Relaxed crystal structures

BaSrLa4O8 (Pmc21), relaxed in r2SCAN:
{"group": "Pmc2_1", "cell": {"a": 3.682, "b": 12.529, "c": 10.516}, "sites": [["Ba", "2a", 0, 0.1042, 0], ["Sr", "2b", 0.5, 0.3924, 0.4954], ["La", "2a", 0, 0.146, 0.3376], ["La", "2a", 0, 0.368, 0.8121], ["La", "2b", 0.5, 0.1331, 0.674], ["La", "2b", 0.5, 0.366, 0.1543], ["O", "2a", 0, 0.0294, 0.7373], ["O", "2a", 0, 0.2623, 0.6017], ["O", "2a", 0, 0.3404, 0.3142], ["O", "2a", 0, 0.4395, 0.0216], ["O", "2b", 0.5, 0.0677, 0.4621], ["O", "2b", 0.5, 0.177, 0.1829], ["O", "2b", 0.5, 0.2376, 0.8757], ["O", "2b", 0.5, 0.4556, 0.7273]]}

BaPdTeO6 (P312), relaxed in r2SCAN:
{"group": "P312", "cell": {"a": 5.22, "c": 5.841}, "sites": [["Ba", "1a", 0, 0, 0], ["Pd", "1d", "1/3", "2/3", 0.5], ["Te", "1f", "2/3", "1/3", 0.5], ["O", "6l", 0.3798, 0.0095, 0.6873]]}

Ba5Sb2O2 (Cc), relaxed in r2SCAN:
{"group": "Ia", "cell": {"a": 22.5, "b": 7.564, "c": 7.478, "beta": 89.82}, "sites": [["Sb", "4a", 0.1116, 0.0042, 0.495], ["Sb", "4a", 0.3899, 0.0039, 0.4981], ["O", "4a", 0.0152, 0.002, 0.0027], ["O", "4a", 0.2506, 0.9227, 0.9675], ["Ba", "4a", 0.9986, 0.252, 0.2511], ["Ba", "4a", 0.5065, 0.252, 0.2507], ["Ba", "4a", 0.1398, 0.0273, 0.014], ["Ba", "4a", 0.3526, 0.0291, 0.019], ["Ba", "4a", 0.249, 0.8733, 0.6261]]}

Ba2AuScO4 (P4/mmm), relaxed in r2SCAN:
{"group": "P4/mmm", "cell": {"a": 4.127, "c": 8.333}, "sites": [["Ba", "2g", 0, 0, 0.2758], ["Au", "1c", 0.5, 0.5, 0], ["Sc", "1d", 0.5, 0.5, 0.5], ["O", "2e", 0, 0.5, 0.5], ["O", "2h", 0.5, 0.5, 0.2393]]}
